Relaxed structures from a DFT study of the etch step (*Si)3SiCl + Cl2(g) → (*Si)2SiCl2 + *SiCl (Cl2 breaking the Si-Si back bond) on Si(111), with one H on each top Si atom

They can include metastable forms and reference structures, such as a clean host or a free molecule. Learned potentials proposed many of the starting structures, and made any amorphous part.

A slab (Cl3H17Si54), relaxed in r2SCAN+rVV10 with the first 27 atoms held:
74
Lattice="11.531 0 0 -5.7655 9.9861 0 0 0 27.5" pbc="T T F"
H 1.922 1.11 6
H 5.765 1.11 6
H 9.609 1.11 6
H 0 4.438 6
H 3.844 4.438 6
H 7.687 4.438 6
H -1.922 7.767 6
H 1.922 7.767 6
H 5.766 7.767 6
Si 1.922 1.11 7.496
Si 5.765 1.11 7.496
Si 9.609 1.11 7.496
Si 0 4.438 7.496
Si 3.844 4.438 7.496
Si 7.687 4.438 7.496
Si -1.922 7.767 7.496
Si 1.922 7.767 7.496
Si 5.766 7.767 7.496
Si 0 0 8.28
Si 3.844 0 8.28
Si 7.687 0 8.28
Si -1.922 3.329 8.28
Si 1.922 3.329 8.28
Si 5.766 3.329 8.28
Si -3.844 6.657 8.28
Si 0 6.657 8.28
Si 3.844 6.657 8.28
Si 0 0 10.634
Si -1.919 3.328 10.63
Si 1.918 3.327 10.629
Si 5.767 3.324 10.621
Si -3.838 6.661 10.629
Si -0.002 6.659 10.629
Si 3.841 6.662 10.629
Si -1.922 9.982 10.63
Si 1.923 9.984 10.631
Si 0 2.218 11.428
Si 3.845 2.219 11.403
Si 7.688 2.219 11.41
Si -1.92 5.546 11.42
Si 1.922 5.547 11.412
Si 5.767 5.544 11.39
Si -3.844 8.878 11.43
Si 0.001 8.876 11.421
Si 3.845 8.878 11.429
Si 5.776 5.529 13.735
Si 0.001 2.218 13.783
Si 3.845 2.207 13.751
Si 7.686 2.217 13.756
Si -1.92 5.547 13.772
Si 1.913 5.553 13.764
Si -3.838 8.882 13.79
Si 0.001 8.876 13.774
Si 3.838 8.882 13.789
Si 1.928 1.12 14.548
Si 5.769 1.112 14.532
Si 9.602 1.121 14.543
Si 0 4.437 14.543
Si 3.844 4.434 14.484
Si 7.691 4.431 14.529
Si 5.765 7.744 14.495
Si -1.917 7.763 14.542
Si 1.921 7.765 14.546
H 5.765 1.117 16.026
H 1.981 1.159 16.037
H 9.553 1.162 16.033
H 0.001 4.448 16.037
H 7.674 4.438 16.023
H 5.766 7.606 16.001
H -1.914 7.76 16.037
H 1.915 7.76 16.04
Cl 3.869 4.447 16.57
Cl 5.764 9.306 17.323
Cl -0.016 0.903 18.598

A slab (Cl3H17Si54), relaxed in r2SCAN+rVV10 with the first 27 atoms held:
74
Lattice="11.531 0 0 -5.7655 9.9861 0 0 0 27.5" pbc="T T F"
H 1.922 1.11 6
H 5.765 1.11 6
H 9.609 1.11 6
H 0 4.438 6
H 3.844 4.438 6
H 7.687 4.438 6
H -1.922 7.767 6
H 1.922 7.767 6
H 5.766 7.767 6
Si 1.922 1.11 7.496
Si 5.765 1.11 7.496
Si 9.609 1.11 7.496
Si 0 4.438 7.496
Si 3.844 4.438 7.496
Si 7.687 4.438 7.496
Si -1.922 7.767 7.496
Si 1.922 7.767 7.496
Si 5.766 7.767 7.496
Si 0 0 8.28
Si 3.844 0 8.28
Si 7.687 0 8.28
Si -1.922 3.329 8.28
Si 1.922 3.329 8.28
Si 5.766 3.329 8.28
Si -3.844 6.657 8.28
Si 0 6.657 8.28
Si 3.844 6.657 8.28
Si 0.003 0 10.631
Si 7.684 0 10.623
Si -1.921 3.329 10.63
Si 1.921 3.327 10.629
Si 5.766 3.329 10.63
Si -3.841 6.657 10.632
Si -0.004 6.656 10.63
Si 3.845 6.655 10.63
Si -1.923 9.984 10.629
Si 0 2.218 11.42
Si 3.844 2.219 11.414
Si 7.688 2.216 11.407
Si -1.922 5.546 11.427
Si 1.922 5.546 11.412
Si 5.768 5.547 11.422
Si -3.842 8.875 11.427
Si 0 8.876 11.411
Si 3.841 8.877 11.403
Si 3.825 8.886 13.75
Si 0.001 2.217 13.772
Si 3.844 2.207 13.767
Si 7.685 2.215 13.752
Si -1.922 5.544 13.782
Si 5.778 5.544 13.782
Si 1.913 5.55 13.765
Si -3.835 8.877 13.784
Si -0.001 8.875 13.758
Si 1.92 1.111 14.545
Si 5.771 1.105 14.53
Si 9.605 1.112 14.526
Si 0.001 4.433 14.542
Si 3.842 4.436 14.502
Si 7.696 4.418 14.544
Si -1.91 7.764 14.543
Si 1.917 7.768 14.531
Si 5.749 7.78 14.497
H 1.924 1.11 16.039
H 5.777 1.101 16.024
H 9.596 1.103 16.021
H 0.005 4.436 16.036
H 7.709 4.353 16.033
H -1.86 7.783 16.034
H 1.917 7.777 16.024
H 5.661 7.84 16.005
Cl 3.84 4.437 16.588
Cl 7.11 6.928 17.364
Cl -3.072 6.051 18.594

A slab (Cl3H17Si54), relaxed in r2SCAN+rVV10 with the first 27 atoms held:
74
Lattice="11.531 0 0 -5.7655 9.9861 0 0 0 27.5" pbc="T T F"
H 1.922 1.11 6
H 5.765 1.11 6
H 9.609 1.11 6
H 0 4.438 6
H 3.844 4.438 6
H 7.687 4.438 6
H -1.922 7.767 6
H 1.922 7.767 6
H 5.766 7.767 6
Si 1.922 1.11 7.496
Si 5.765 1.11 7.496
Si 9.609 1.11 7.496
Si 0 4.438 7.496
Si 3.844 4.438 7.496
Si 7.687 4.438 7.496
Si -1.922 7.767 7.496
Si 1.922 7.767 7.496
Si 5.766 7.767 7.496
Si 0 0 8.28
Si 3.844 0 8.28
Si 7.687 0 8.28
Si -1.922 3.329 8.28
Si 1.922 3.329 8.28
Si 5.766 3.329 8.28
Si -3.844 6.657 8.28
Si 0 6.657 8.28
Si 3.844 6.657 8.28
Si 3.842 0.001 10.627
Si -1.922 3.328 10.629
Si 1.922 3.324 10.627
Si 5.768 3.327 10.629
Si -3.842 6.659 10.628
Si -0.004 6.658 10.628
Si 3.845 6.662 10.631
Si 1.926 9.985 10.633
Si 5.763 9.984 10.631
Si 0.001 2.218 11.415
Si 3.846 2.22 11.416
Si 7.689 2.218 11.419
Si -1.922 5.546 11.418
Si 1.922 5.546 11.4
Si 5.767 5.547 11.41
Si -3.843 8.878 11.414
Si 0 8.878 11.413
Si 3.844 8.876 11.438
Si 1.911 5.537 13.75
Si 0.002 2.216 13.763
Si 3.845 2.21 13.77
Si 7.69 2.219 13.77
Si -1.922 5.546 13.77
Si 5.778 5.553 13.76
Si -3.844 8.879 13.763
Si -0.012 8.882 13.764
Si 3.85 8.877 13.802
Si 1.919 1.108 14.537
Si 5.771 1.111 14.541
Si 9.613 1.119 14.543
Si -0.003 4.431 14.533
Si 3.848 4.443 14.494
Si 7.689 4.435 14.537
Si -1.927 7.765 14.531
Si 1.908 7.757 14.501
Si 5.779 7.763 14.546
H 1.915 1.1 16.031
H 5.768 1.103 16.035
H 9.629 1.163 16.035
H 0.005 4.435 16.027
H 7.688 4.44 16.031
H 1.827 7.698 16.008
H 5.829 7.747 16.036
H -1.929 7.769 16.026
Cl 3.835 4.469 16.579
Cl 3.24 8.521 17.502
Cl 4.551 9.278 18.842

A slab (Cl3H17Si54), relaxed in r2SCAN+rVV10 with the first 27 atoms held:
74
Lattice="11.531 0 0 -5.7655 9.9861 0 0 0 27.5" pbc="T T F"
H 1.922 1.11 6
H 5.765 1.11 6
H 9.609 1.11 6
H 0 4.438 6
H 3.844 4.438 6
H 7.687 4.438 6
H -1.922 7.767 6
H 1.922 7.767 6
H 5.766 7.767 6
Si 1.922 1.11 7.496
Si 5.765 1.11 7.496
Si 9.609 1.11 7.496
Si 0 4.438 7.496
Si 3.844 4.438 7.496
Si 7.687 4.438 7.496
Si -1.922 7.767 7.496
Si 1.922 7.767 7.496
Si 5.766 7.767 7.496
Si 0 0 8.28
Si 3.844 0 8.28
Si 7.687 0 8.28
Si -1.922 3.329 8.28
Si 1.922 3.329 8.28
Si 5.766 3.329 8.28
Si -3.844 6.657 8.28
Si 0 6.657 8.28
Si 3.844 6.657 8.28
Si 0.001 0.004 10.626
Si 7.685 0.005 10.625
Si 3.843 0.122 10.62
Si 2.027 3.275 10.642
Si 5.662 3.277 10.643
Si 9.61 3.316 10.62
Si 0.011 6.648 10.63
Si 7.678 6.648 10.63
Si 3.844 6.665 10.639
Si -3.803 8.896 11.326
Si -0.04 8.897 11.325
Si 0.039 2.24 11.365
Si 7.65 2.241 11.365
Si -1.92 5.534 11.388
Si 1.944 5.507 11.405
Si 5.747 5.509 11.405
Si 3.844 8.886 11.418
Si 3.845 2.218 11.758
Si -3.807 8.848 13.645
Si -0.035 8.847 13.644
Si 0.019 2.246 13.705
Si 7.67 2.244 13.705
Si -1.921 5.523 13.735
Si 1.865 5.575 13.77
Si 5.825 5.575 13.771
Si 3.844 8.896 13.771
Si 9.611 1.151 14.49
Si -1.92 7.735 14.487
Si 1.865 7.818 14.474
Si 5.824 7.818 14.476
Si -0.012 4.424 14.56
Si 7.703 4.422 14.56
Si 1.678 0.925 14.693
Si 6.014 0.922 14.693
Si 3.844 5.155 14.933
Si 3.846 1.379 15.395
H 1.097 0.597 16.036
H 6.596 0.592 16.035
H 9.611 1.192 15.985
H -1.919 7.723 15.977
H 1.696 7.883 15.95
H 5.991 7.884 15.952
H -0.023 4.411 16.054
H 7.714 4.41 16.054
Cl 3.847 3.384 16.317
Cl 3.844 6.294 16.69
Cl 3.846 0.396 17.25

A slab (Cl3H17Si54), relaxed in r2SCAN+rVV10 with the first 27 atoms held:
74
Lattice="11.531 0 0 -5.7655 9.9861 0 0 0 27.5" pbc="T T F"
H 1.922 1.11 6
H 5.766 1.11 6
H 9.609 1.11 6
H 0 4.438 6
H 3.844 4.438 6
H 7.687 4.438 6
H -1.922 7.767 6
H 1.922 7.767 6
H 5.766 7.767 6
Si 1.922 1.11 7.496
Si 5.766 1.11 7.496
Si 9.609 1.11 7.496
Si 0 4.438 7.496
Si 3.844 4.438 7.496
Si 7.687 4.438 7.496
Si -1.922 7.767 7.496
Si 1.922 7.767 7.496
Si 5.766 7.767 7.496
Si 0 0 8.28
Si 3.844 0 8.28
Si 7.687 0 8.28
Si -1.922 3.329 8.28
Si 1.922 3.329 8.28
Si 5.766 3.329 8.28
Si -3.844 6.658 8.28
Si 0 6.658 8.28
Si 3.844 6.658 8.28
Si 3.866 0.032 10.621
Si 11.526 0.005 10.622
Si 1.95 3.287 10.648
Si 5.769 3.332 10.638
Si 9.598 3.321 10.618
Si 0.008 6.626 10.626
Si 7.643 6.682 10.616
Si 1.937 9.984 10.624
Si 3.843 6.651 10.654
Si -1.966 5.559 11.321
Si 0.011 8.849 11.339
Si -0.007 2.223 11.407
Si 7.685 2.215 11.427
Si -3.822 8.913 11.365
Si 3.849 8.873 11.437
Si 3.888 2.235 11.511
Si 1.947 5.493 11.467
Si 5.746 5.537 11.476
Si -2.14 5.63 13.62
Si 0.009 8.809 13.65
Si 0.002 2.254 13.749
Si -3.806 9.024 13.684
Si 7.68 2.204 13.781
Si 1.54 5.671 13.825
Si 3.877 8.892 13.794
Si 3.997 2.333 13.896
Si 5.744 5.664 13.858
Si -0.356 4.478 14.437
Si 5.809 0.975 14.491
Si 9.625 1.133 14.533
Si 1.999 1.238 14.517
Si 7.629 4.444 14.518
Si -1.955 7.81 14.451
Si 1.93 7.828 14.575
Si 5.871 7.914 14.552
Si 4.478 4.37 15.342
Cl 2.299 4.437 15.63
H 5.912 0.7 15.947
H -0.426 4.522 15.928
H -1.931 7.766 15.944
H 1.907 1.129 16.006
H 9.637 1.14 16.027
H 7.808 4.522 15.995
H 6.041 8.138 16.007
H 1.789 7.869 16.057
Cl 5.245 3.142 16.848
Cl 4.496 6.088 16.782
